Relaxed structures from a DFT study of Sn on Ru's site at the basal ⟨a⟩ edge dislocation in Ru (P63/mmc)

They can include metastable forms and reference structures, such as a clean host or a free molecule. Learned potentials proposed many of the starting structures, and made any amorphous part.

The defect in the dipole's cell (Ru743Sn), relaxed in PBEsol with the first 502 atoms held:
744
Lattice="41.8698 0 0 0.0729 25.5336 2.3305 0 0 9.3219" pbc="T T T"
Ru 9.901 5.577 0.554
Ru 4.471 1.298 0.74
Ru 15.733 1.311 0.733
Ru 7.262 1.406 0.698
Ru 10.095 1.443 0.69
Ru 12.938 1.419 0.696
Ru 4.173 5.471 0.749
Ru 16.022 5.474 0.738
Ru 7.103 5.578 0.681
Ru 13.245 5.621 0.669
Ru 35.215 0.752 0.82
Ru 37.989 0.869 0.803
Ru 40.768 1.008 0.784
Ru 1.676 1.15 0.764
Ru 18.534 1.159 0.763
Ru 29.698 4.915 0.788
Ru 32.416 4.92 0.789
Ru 26.981 4.971 0.786
Ru 35.134 4.976 0.785
Ru 24.264 5.072 0.781
Ru 37.849 5.077 0.781
Ru 21.541 5.201 0.775
Ru 40.57 5.202 0.775
Ru 1.43 5.335 0.768
Ru 18.815 5.339 0.767
Ru 8.628 3.496 1.405
Ru 11.547 3.532 1.365
Ru 0.19 3.17 1.537
Ru 20.036 3.173 1.536
Ru 2.963 3.311 1.514
Ru 17.249 3.324 1.504
Ru 5.788 3.47 1.456
Ru 14.428 3.473 1.461
Ru 31.063 7.032 1.546
Ru 25.691 7.139 1.548
Ru 28.376 7.061 1.546
Ru 33.751 7.065 1.547
Ru 36.436 7.144 1.549
Ru 36.339 11.405 1.531
Ru 38.963 11.541 1.546
Ru 38.817 15.85 1.534
Ru 31.051 2.791 1.58
Ru 33.801 2.825 1.576
Ru 25.554 2.906 1.566
Ru 36.548 2.911 1.566
Ru 22.799 3.031 1.552
Ru 39.3 3.033 1.553
Ru 23.013 7.254 1.551
Ru 39.115 7.257 1.551
Ru 20.35 7.39 1.56
Ru 41.782 7.389 1.557
Ru 2.553 7.53 1.575
Ru 17.712 7.539 1.58
Ru 5.15 7.698 1.622
Ru 15.136 7.723 1.636
Ru 41.578 11.687 1.561
Ru 2.316 11.837 1.58
Ru 17.971 11.848 1.583
Ru 4.92 11.984 1.602
Ru 15.368 11.998 1.605
Ru 7.533 12.089 1.621
Ru 10.146 12.115 1.636
Ru 12.755 12.094 1.623
Ru 41.43 16 1.55
Ru 2.19 16.139 1.56
Ru 4.835 16.262 1.568
Ru 7.493 16.35 1.574
Ru 15.468 16.273 1.569
Ru 10.153 16.38 1.577
Ru 12.812 16.356 1.575
Ru 7.663 7.888 1.708
Ru 12.62 7.874 1.74
Ru 10.159 7.818 1.769
Ru 11.422 5.6 2.842
Ru 8.68 5.588 2.918
Ru 8.665 1.425 3.028
Ru 11.523 1.447 3.008
Ru 14.332 1.374 3.049
Ru 5.598 5.536 3.048
Ru 36.601 0.806 3.144
Ru 39.378 0.937 3.123
Ru 0.287 1.079 3.105
Ru 19.927 1.083 3.104
Ru 3.072 1.224 3.084
Ru 17.135 1.235 3.081
Ru 5.876 1.366 3.051
Ru 28.34 4.937 3.118
Ru 31.057 4.91 3.119
Ru 33.775 4.941 3.117
Ru 25.622 5.018 3.114
Ru 36.492 5.023 3.114
Ru 22.904 5.135 3.109
Ru 39.209 5.138 3.109
Ru 0.062 5.268 3.103
Ru 20.179 5.269 3.102
Ru 2.804 5.402 3.094
Ru 17.424 5.408 3.087
Ru 14.637 5.551 3.055
Ru 33.728 9.185 3.083
Ru 36.386 9.271 3.089
Ru 39.031 9.393 3.096
Ru 20.483 9.535 3.108
Ru 41.662 9.532 3.106
Ru 2.405 9.682 3.123
Ru 17.877 9.694 3.126
Ru 38.906 13.695 3.076
Ru 41.514 13.845 3.095
Ru 2.259 13.991 3.11
Ru 4.883 14.128 3.126
Ru 15.413 14.139 3.127
Ru 7.516 14.218 3.138
Ru 12.781 14.225 3.141
Ru 10.149 14.255 3.145
Ru 38.666 18.003 3.083
Ru 41.309 18.143 3.099
Ru 2.106 18.274 3.105
Ru 4.784 18.389 3.108
Ru 15.529 18.399 3.109
Ru 7.47 18.469 3.11
Ru 10.157 18.503 3.111
Ru 12.845 18.476 3.11
Ru 38.25 22.219 3.148
Ru 41.029 22.362 3.119
Ru 1.918 22.499 3.104
Ru 4.67 22.621 3.091
Ru 15.664 22.633 3.09
Ru 7.418 22.709 3.08
Ru 10.166 22.745 3.076
Ru 12.916 22.717 3.08
Ru 33.83 0.711 3.159
Ru 4.992 9.849 3.151
Ru 15.295 9.866 3.158
Ru 7.577 9.971 3.202
Ru 10.145 9.992 3.228
Ru 12.716 9.982 3.209
Ru 10.095 3.496 3.707
Ru 12.965 3.523 3.729
Ru 4.374 3.387 3.818
Ru 15.847 3.402 3.819
Ru 7.219 3.535 3.766
Ru 6.004 24.78 3.836
Ru 14.339 24.794 3.835
Ru 8.776 24.852 3.818
Ru 11.563 24.857 3.816
Ru 29.679 2.797 3.911
Ru 32.426 2.8 3.909
Ru 35.174 2.863 3.902
Ru 24.178 2.965 3.89
Ru 37.924 2.969 3.89
Ru 21.42 3.101 3.875
Ru 40.679 3.101 3.876
Ru 1.574 3.241 3.858
Ru 18.645 3.248 3.851
Ru 29.719 7.038 3.877
Ru 32.407 7.041 3.877
Ru 27.032 7.095 3.877
Ru 35.094 7.098 3.878
Ru 24.351 7.192 3.88
Ru 37.776 7.198 3.88
Ru 21.679 7.32 3.885
Ru 40.451 7.322 3.884
Ru 1.236 7.458 3.894
Ru 19.028 7.463 3.896
Ru 3.858 7.61 3.922
Ru 16.419 7.627 3.931
Ru 37.652 11.47 3.869
Ru 40.271 11.614 3.884
Ru 1.012 11.762 3.901
Ru 3.618 11.914 3.922
Ru 16.671 11.926 3.925
Ru 6.225 12.043 3.942
Ru 14.065 12.057 3.946
Ru 40.121 15.926 3.873
Ru 0.873 16.07 3.886
Ru 3.511 16.205 3.895
Ru 16.792 16.215 3.895
Ru 6.163 16.311 3.901
Ru 14.141 16.321 3.902
Ru 8.823 16.374 3.906
Ru 11.482 16.376 3.906
Ru 39.795 20.197 3.889
Ru 0.649 20.329 3.881
Ru 3.369 20.455 3.876
Ru 16.955 20.466 3.876
Ru 6.086 20.557 3.871
Ru 8.803 20.618 3.868
Ru 11.521 20.618 3.868
Ru 14.239 20.567 3.871
Ru 36.747 24.236 3.919
Ru 39.541 24.381 3.892
Ru 0.451 24.524 3.873
Ru 3.228 24.663 3.855
Ru 17.116 24.674 3.852
Ru 6.408 7.809 3.983
Ru 13.884 7.835 4.021
Ru 8.841 12.116 3.961
Ru 11.449 12.112 3.962
Ru 8.9 7.882 4.086
Ru 11.399 7.853 4.086
Ru 10.269 5.571 5.209
Ru 13.051 5.58 5.301
Ru 40.768 1.008 5.445
Ru 1.677 1.151 5.426
Ru 18.533 1.158 5.423
Ru 4.471 1.296 5.399
Ru 15.732 1.314 5.398
Ru 7.263 1.408 5.362
Ru 10.099 1.441 5.35
Ru 12.938 1.415 5.354
Ru 29.699 4.918 5.45
Ru 32.417 4.917 5.449
Ru 26.981 4.971 5.446
Ru 35.133 4.976 5.447
Ru 24.264 5.072 5.442
Ru 37.85 5.078 5.442
Ru 21.542 5.2 5.436
Ru 40.57 5.203 5.437
Ru 1.424 5.335 5.429
Ru 18.805 5.34 5.428
Ru 4.2 5.466 5.408
Ru 16.055 5.485 5.403
Ru 6.974 5.611 5.356
Ru 35.058 9.222 5.416
Ru 37.711 9.328 5.423
Ru 40.349 9.462 5.431
Ru 1.101 9.605 5.444
Ru 19.177 9.613 5.447
Ru 37.604 13.618 5.395
Ru 40.21 13.77 5.416
Ru 0.951 13.918 5.433
Ru 3.57 14.062 5.449
Ru 39.986 18.074 5.423
Ru 0.77 18.21 5.434
Ru 3.444 18.335 5.437
Ru 6.126 18.435 5.439
Ru 14.188 18.442 5.44
Ru 8.813 18.493 5.441
Ru 11.502 18.498 5.441
Ru 0.54 22.431 5.442
Ru 3.295 22.563 5.428
Ru 17.041 22.574 5.428
Ru 6.044 22.671 5.416
Ru 8.793 22.734 5.408
Ru 11.54 22.739 5.406
Ru 14.29 22.681 5.415
Ru 35.215 0.753 5.481
Ru 37.99 0.869 5.463
Ru 3.703 9.761 5.466
Ru 16.585 9.782 5.469
Ru 6.28 9.925 5.505
Ru 14.003 9.938 5.516
Ru 16.725 14.076 5.45
Ru 6.198 14.183 5.463
Ru 8.833 14.246 5.474
Ru 14.098 14.19 5.466
Ru 11.465 14.251 5.474
Ru 39.644 22.291 5.46
Ru 8.864 9.995 5.552
Ru 11.425 9.997 5.553
Ru 8.654 3.524 6.037
Ru 5.778 3.46 6.131
Ru 11.563 3.492 6.06
Ru 14.411 3.491 6.104
Ru 10.173 24.868 6.145
Ru 31.052 2.791 6.241
Ru 33.8 2.825 6.238
Ru 25.555 2.905 6.227
Ru 36.549 2.911 6.227
Ru 22.8 3.03 6.213
Ru 39.301 3.033 6.214
Ru 0.189 3.17 6.199
Ru 20.034 3.174 6.195
Ru 2.968 3.313 6.171
Ru 17.253 3.323 6.17
Ru 31.063 7.032 6.207
Ru 25.691 7.139 6.209
Ru 28.375 7.061 6.207
Ru 33.75 7.065 6.208
Ru 36.436 7.144 6.209
Ru 23.013 7.254 6.212
Ru 39.115 7.258 6.212
Ru 20.35 7.39 6.219
Ru 41.782 7.389 6.219
Ru 2.556 7.528 6.234
Ru 17.717 7.541 6.242
Ru 36.338 11.404 6.192
Ru 38.963 11.541 6.207
Ru 41.578 11.687 6.222
Ru 2.316 11.837 6.241
Ru 17.971 11.849 6.244
Ru 38.818 15.85 6.194
Ru 41.43 15.999 6.211
Ru 2.19 16.139 6.221
Ru 4.835 16.262 6.229
Ru 7.493 16.349 6.235
Ru 15.468 16.273 6.23
Ru 10.152 16.38 6.238
Ru 12.812 16.356 6.235
Ru 38.414 20.13 6.224
Ru 41.158 20.264 6.215
Ru 2.01 20.394 6.209
Ru 4.727 20.509 6.204
Ru 15.597 20.52 6.204
Ru 7.445 20.594 6.2
Ru 10.162 20.626 6.198
Ru 12.879 20.6 6.2
Ru 38.146 24.308 6.234
Ru 40.931 24.453 6.213
Ru 1.84 24.595 6.194
Ru 18.507 24.604 6.193
Ru 4.617 24.726 6.174
Ru 15.727 24.736 6.174
Ru 7.388 24.823 6.159
Ru 12.949 24.831 6.153
Ru 5.148 7.696 6.282
Ru 15.139 7.734 6.302
Ru 4.92 11.984 6.263
Ru 15.369 11.998 6.266
Ru 7.533 12.088 6.28
Ru 10.145 12.115 6.297
Ru 12.755 12.094 6.286
Ru 10.139 7.82 6.431
Ru 7.669 7.877 6.381
Ru 12.633 7.89 6.387
Ru 8.727 5.606 7.514
Ru 11.46 5.591 7.553
Ru 3.073 1.223 7.745
Ru 17.135 1.237 7.741
Ru 5.872 1.363 7.715
Ru 8.673 1.441 7.674
Ru 11.529 1.432 7.689
Ru 14.325 1.382 7.705
Ru 5.578 5.539 7.727
Ru 14.614 5.551 7.693
Ru 33.728 9.184 7.744
Ru 38.906 13.695 7.737
Ru 38.669 18.001 7.742
Ru 7.418 22.709 7.742
Ru 10.167 22.744 7.737
Ru 12.915 22.716 7.74
Ru 33.826 0.711 7.824
Ru 36.601 0.808 7.803
Ru 39.378 0.937 7.785
Ru 0.286 1.079 7.766
Ru 19.926 1.083 7.765
Ru 28.34 4.937 7.779
Ru 31.057 4.91 7.78
Ru 33.775 4.941 7.779
Ru 25.622 5.018 7.775
Ru 36.492 5.023 7.775
Ru 22.904 5.135 7.77
Ru 39.209 5.138 7.77
Ru 0.06 5.268 7.764
Ru 20.178 5.269 7.763
Ru 2.807 5.401 7.752
Ru 17.427 5.41 7.752
Ru 36.386 9.271 7.75
Ru 39.031 9.393 7.757
Ru 20.483 9.535 7.768
Ru 41.662 9.532 7.768
Ru 2.405 9.682 7.783
Ru 17.878 9.694 7.788
Ru 4.992 9.846 7.812
Ru 15.296 9.871 7.82
Ru 41.515 13.844 7.756
Ru 2.259 13.991 7.771
Ru 4.883 14.127 7.786
Ru 15.413 14.14 7.789
Ru 7.516 14.219 7.8
Ru 12.781 14.225 7.801
Ru 10.149 14.255 7.806
Ru 41.309 18.143 7.761
Ru 2.105 18.275 7.767
Ru 4.785 18.389 7.769
Ru 15.53 18.399 7.77
Ru 7.469 18.47 7.771
Ru 10.158 18.503 7.772
Ru 12.845 18.476 7.771
Ru 38.255 22.221 7.804
Ru 41.028 22.362 7.781
Ru 1.919 22.499 7.765
Ru 4.671 22.622 7.751
Ru 15.664 22.633 7.752
Ru 7.572 9.978 7.861
Ru 10.147 9.992 7.889
Ru 12.711 9.979 7.872
Ru 7.233 3.523 8.403
Ru 10.09 3.501 8.373
Ru 12.978 3.547 8.415
Ru 21.419 3.101 8.536
Ru 40.678 3.101 8.538
Ru 1.576 3.241 8.517
Ru 18.647 3.249 8.515
Ru 4.365 3.387 8.488
Ru 15.836 3.402 8.469
Ru 29.719 7.039 8.538
Ru 32.407 7.04 8.538
Ru 27.032 7.094 8.539
Ru 35.094 7.1 8.539
Ru 24.351 7.193 8.541
Ru 37.776 7.197 8.541
Ru 21.679 7.32 8.545
Ru 40.451 7.322 8.545
Ru 37.652 11.469 8.53
Ru 40.271 11.614 8.545
Ru 40.12 15.926 8.534
Ru 0.873 16.071 8.547
Ru 39.789 20.197 8.549
Ru 0.649 20.33 8.542
Ru 3.37 20.455 8.537
Ru 16.956 20.466 8.537
Ru 6.086 20.557 8.532
Ru 8.803 20.615 8.529
Ru 11.521 20.622 8.529
Ru 14.238 20.566 8.532
Ru 0.45 24.524 8.534
Ru 3.229 24.663 8.515
Ru 17.116 24.675 8.513
Ru 6.003 24.781 8.498
Ru 8.778 24.85 8.479
Ru 14.338 24.793 8.495
Ru 11.565 24.858 8.479
Ru 29.678 2.797 8.571
Ru 32.425 2.8 8.572
Ru 35.175 2.863 8.563
Ru 24.178 2.964 8.551
Ru 37.923 2.969 8.551
Ru 1.237 7.458 8.554
Ru 19.03 7.463 8.559
Ru 3.858 7.607 8.583
Ru 16.42 7.631 8.595
Ru 1.012 11.762 8.562
Ru 3.618 11.912 8.583
Ru 16.671 11.928 8.587
Ru 6.224 12.047 8.604
Ru 8.841 12.112 8.62
Ru 11.449 12.118 8.625
Ru 14.064 12.053 8.607
Ru 3.511 16.204 8.556
Ru 16.792 16.216 8.557
Ru 6.163 16.312 8.562
Ru 14.141 16.32 8.564
Ru 8.823 16.373 8.567
Ru 11.483 16.377 8.567
Ru 36.747 24.234 8.578
Ru 39.541 24.382 8.554
Ru 6.411 7.811 8.66
Ru 13.888 7.837 8.66
Ru 8.905 7.877 8.739
Ru 11.405 7.865 8.753
Ru 35.058 9.221 10.077
Ru 37.71 9.328 10.084
Ru 40.349 9.461 10.092
Ru 1.102 9.605 10.105
Ru 19.177 9.613 10.107
Ru 3.701 9.763 10.126
Ru 16.581 9.779 10.133
Ru 37.604 13.62 10.057
Ru 40.21 13.77 10.077
Ru 0.951 13.918 10.094
Ru 3.57 14.063 10.11
Ru 16.725 14.075 10.112
Ru 6.198 14.181 10.124
Ru 8.833 14.248 10.134
Ru 11.465 14.249 10.136
Ru 14.098 14.192 10.126
Ru 39.985 18.074 10.086
Ru 0.77 18.21 10.094
Ru 3.444 18.335 10.098
Ru 6.126 18.434 10.101
Ru 14.188 18.444 10.101
Ru 8.813 18.495 10.102
Ru 11.502 18.497 10.102
Ru 39.642 22.291 10.123
Ru 0.54 22.431 10.102
Ru 3.295 22.563 10.089
Ru 17.041 22.575 10.089
Ru 6.044 22.671 10.077
Ru 8.793 22.735 10.068
Ru 11.541 22.739 10.069
Ru 14.289 22.68 10.076
Ru 6.283 9.923 10.167
Ru 14.004 9.938 10.177
Ru 8.863 10.001 10.21
Ru 11.424 9.991 10.218
Ru 4.617 24.724 10.837
Ru 15.725 24.739 10.833
Ru 7.392 24.823 10.816
Ru 12.953 24.833 10.817
Ru 10.167 24.869 10.807
Ru 38.411 20.131 10.888
Ru 41.159 20.264 10.876
Ru 2.01 20.394 10.87
Ru 4.728 20.509 10.865
Ru 15.597 20.52 10.865
Ru 7.445 20.593 10.861
Ru 10.162 20.626 10.859
Ru 12.88 20.6 10.861
Ru 38.145 24.309 10.896
Ru 40.932 24.453 10.874
Ru 1.84 24.595 10.855
Ru 18.506 24.604 10.854
Ru 26.884 0.746 0.827
Ru 29.658 0.678 0.839
Ru 32.445 0.683 0.836
Ru 24.101 0.868 0.805
Ru 21.32 1.009 0.785
Ru 31.064 15.549 1.42
Ru 28.439 11.299 1.514
Ru 31.073 11.277 1.509
Ru 33.706 11.314 1.518
Ru 25.804 11.391 1.527
Ru 23.181 11.525 1.545
Ru 28.505 15.496 1.463
Ru 25.907 15.608 1.515
Ru 33.643 15.563 1.461
Ru 36.224 15.688 1.505
Ru 23.33 15.825 1.529
Ru 28.305 2.82 1.577
Ru 20.573 11.687 1.563
Ru 20.728 16.002 1.55
Ru 18.109 16.149 1.562
Ru 31.045 17.704 2.865
Ru 28.462 13.429 3.035
Ru 31.072 13.411 3.016
Ru 33.685 13.448 3.037
Ru 28.584 17.684 2.976
Ru 33.55 17.65 2.976
Ru 36.064 17.834 3.032
Ru 25.494 0.801 3.148
Ru 22.711 0.936 3.126
Ru 28.409 9.176 3.082
Ru 31.069 9.151 3.079
Ru 25.752 9.255 3.087
Ru 23.107 9.383 3.096
Ru 25.845 13.51 3.058
Ru 36.3 13.548 3.054
Ru 23.242 13.683 3.071
Ru 20.641 13.845 3.093
Ru 18.032 14 3.112
Ru 26.027 17.794 3.087
Ru 23.488 17.994 3.071
Ru 20.86 18.146 3.102
Ru 18.205 18.285 3.106
Ru 21.185 22.366 3.125
Ru 18.419 22.508 3.106
Ru 28.268 0.705 3.162
Ru 31.055 0.669 3.169
Ru 32.606 22.007 3.225
Ru 26.803 22.1 3.229
Ru 35.438 22.075 3.2
Ru 23.966 22.216 3.157
Ru 29.691 21.983 3.289
Ru 27.121 11.345 3.849
Ru 29.757 11.281 3.843
Ru 32.387 11.287 3.844
Ru 29.79 15.542 3.754
Ru 32.346 15.536 3.767
Ru 27.209 15.587 3.792
Ru 34.935 15.607 3.815
Ru 24.625 15.746 3.843
Ru 26.93 2.859 3.902
Ru 35.022 11.352 3.854
Ru 24.49 11.451 3.869
Ru 21.877 11.607 3.884
Ru 19.271 11.768 3.903
Ru 37.518 15.771 3.853
Ru 22.035 15.92 3.875
Ru 19.422 16.076 3.887
Ru 25.204 20.077 3.922
Ru 37.052 20.058 3.905
Ru 22.403 20.198 3.897
Ru 19.677 20.339 3.884
Ru 25.481 24.236 3.93
Ru 22.685 24.38 3.898
Ru 19.899 24.53 3.874
Ru 27.984 19.94 4.031
Ru 34.135 19.962 3.99
Ru 28.304 24.111 3.966
Ru 31.137 24.096 3.955
Ru 33.954 24.121 3.954
Ru 31.365 19.925 4.09
Ru 29.8 17.662 5.224
Ru 29.77 13.417 5.348
Ru 32.311 17.638 5.255
Ru 27.314 17.694 5.301
Ru 34.807 17.724 5.318
Ru 21.32 1.008 5.446
Ru 27.08 9.212 5.413
Ru 29.739 9.159 5.41
Ru 32.399 9.162 5.411
Ru 24.428 9.318 5.422
Ru 21.792 9.457 5.431
Ru 32.379 13.423 5.358
Ru 27.152 13.479 5.368
Ru 34.996 13.486 5.376
Ru 24.54 13.597 5.389
Ru 21.942 13.765 5.414
Ru 19.337 13.924 5.434
Ru 24.792 17.895 5.36
Ru 37.364 17.924 5.4
Ru 22.179 18.073 5.425
Ru 19.537 18.218 5.435
Ru 16.867 18.346 5.438
Ru 19.8 22.438 5.446
Ru 26.881 0.748 5.482
Ru 29.665 0.677 5.499
Ru 32.44 0.685 5.497
Ru 24.103 0.867 5.466
Ru 25.38 22.142 5.518
Ru 36.86 22.147 5.488
Ru 22.574 22.286 5.471
Ru 28.249 21.996 5.584
Ru 31.155 22.034 5.571
Ru 34.003 22.017 5.572
Ru 28.503 15.55 6.103
Ru 31.069 15.536 6.095
Ru 25.911 15.64 6.15
Ru 33.647 15.553 6.118
Ru 28.306 2.821 6.238
Ru 28.44 11.306 6.172
Ru 31.072 11.28 6.173
Ru 33.705 11.316 6.179
Ru 25.805 11.387 6.186
Ru 23.182 11.529 6.206
Ru 20.573 11.689 6.224
Ru 36.229 15.687 6.17
Ru 23.333 15.836 6.194
Ru 20.731 16.001 6.211
Ru 18.108 16.149 6.223
Ru 23.8 20.123 6.239
Ru 21.038 20.269 6.22
Ru 18.315 20.404 6.211
Ru 24.084 24.302 6.243
Ru 21.293 24.454 6.215
Ru 26.577 19.983 6.299
Ru 35.667 19.99 6.25
Ru 29.713 24.106 6.283
Ru 32.549 24.095 6.299
Ru 26.894 24.157 6.277
Ru 35.353 24.173 6.262
Ru 29.856 19.944 6.43
Ru 32.542 19.94 6.422
Ru 28.597 17.7 7.484
Ru 31.075 17.702 7.564
Ru 33.552 17.658 7.589
Ru 26.038 17.771 7.62
Ru 28.41 9.176 7.742
Ru 31.068 9.156 7.741
Ru 25.752 9.259 7.749
Ru 28.468 13.423 7.686
Ru 31.068 13.428 7.687
Ru 33.688 13.445 7.698
Ru 25.844 13.524 7.707
Ru 36.3 13.551 7.717
Ru 23.245 13.684 7.734
Ru 36.07 17.841 7.708
Ru 28.274 0.701 7.825
Ru 31.049 0.675 7.834
Ru 25.491 0.805 7.805
Ru 22.711 0.936 7.786
Ru 23.108 9.385 7.757
Ru 20.641 13.845 7.754
Ru 18.032 14.001 7.772
Ru 23.492 17.988 7.753
Ru 20.864 18.147 7.759
Ru 18.205 18.284 7.768
Ru 35.454 22.077 7.838
Ru 23.978 22.212 7.822
Ru 21.184 22.363 7.787
Ru 18.42 22.508 7.767
Ru 32.581 22.012 7.935
Ru 26.805 22.053 7.872
Ru 29.715 22.06 7.907
Ru 27.213 15.546 8.441
Ru 32.356 15.534 8.429
Ru 29.77 15.567 8.424
Ru 27.122 11.342 8.508
Ru 29.756 11.292 8.5
Ru 32.388 11.291 8.503
Ru 35.023 11.352 8.516
Ru 24.493 11.462 8.526
Ru 21.877 11.607 8.545
Ru 34.935 15.615 8.48
Ru 24.631 15.741 8.51
Ru 37.517 15.772 8.513
Ru 22.038 15.917 8.532
Ru 19.423 16.077 8.549
Ru 19.675 20.338 8.546
Ru 19.899 24.529 8.535
Ru 26.931 2.858 8.564
Ru 19.271 11.767 8.564
Ru 34.258 19.933 8.613
Ru 25.159 20.045 8.589
Ru 37.03 20.067 8.571
Ru 22.42 20.199 8.555
Ru 28.291 24.135 8.611
Ru 31.141 24.084 8.646
Ru 33.959 24.134 8.607
Ru 25.487 24.229 8.584
Ru 22.687 24.379 8.557
Ru 28.325 20.039 8.653
Ru 31.017 19.961 8.77
Ru 29.888 17.736 9.871
Ru 32.307 17.651 9.888
Sn 27.32 17.813 9.927
Ru 29.774 13.409 10.012
Ru 32.379 13.421 10.019
Ru 27.152 13.475 10.029
Ru 34.995 13.491 10.038
Ru 34.809 17.741 10.011
Ru 27.079 9.226 10.074
Ru 29.739 9.158 10.07
Ru 32.398 9.162 10.072
Ru 24.428 9.316 10.082
Ru 21.792 9.456 10.092
Ru 24.537 13.589 10.052
Ru 21.939 13.761 10.074
Ru 19.337 13.925 10.095
Ru 24.744 17.89 10.06
Ru 37.361 17.922 10.057
Ru 22.186 18.07 10.082
Ru 19.534 18.218 10.096
Ru 16.866 18.346 10.1
Ru 22.571 22.293 10.13
Ru 19.8 22.438 10.107
Ru 34.035 22.027 10.191
Ru 25.362 22.143 10.162
Ru 28.244 22.069 10.234
Ru 36.853 22.149 10.159
Ru 31.14 21.996 10.291
Ru 35.609 20.013 10.926
Ru 23.782 20.136 10.9
Ru 21.039 20.267 10.88
Ru 18.315 20.405 10.871
Ru 32.554 24.105 10.948
Ru 26.879 24.179 10.932
Ru 35.353 24.176 10.926
Ru 24.081 24.307 10.9
Ru 21.291 24.456 10.877
Ru 32.831 19.908 11.02
Ru 26.657 20.09 10.987
Ru 29.717 24.085 10.971
Ru 29.46 19.945 11.081
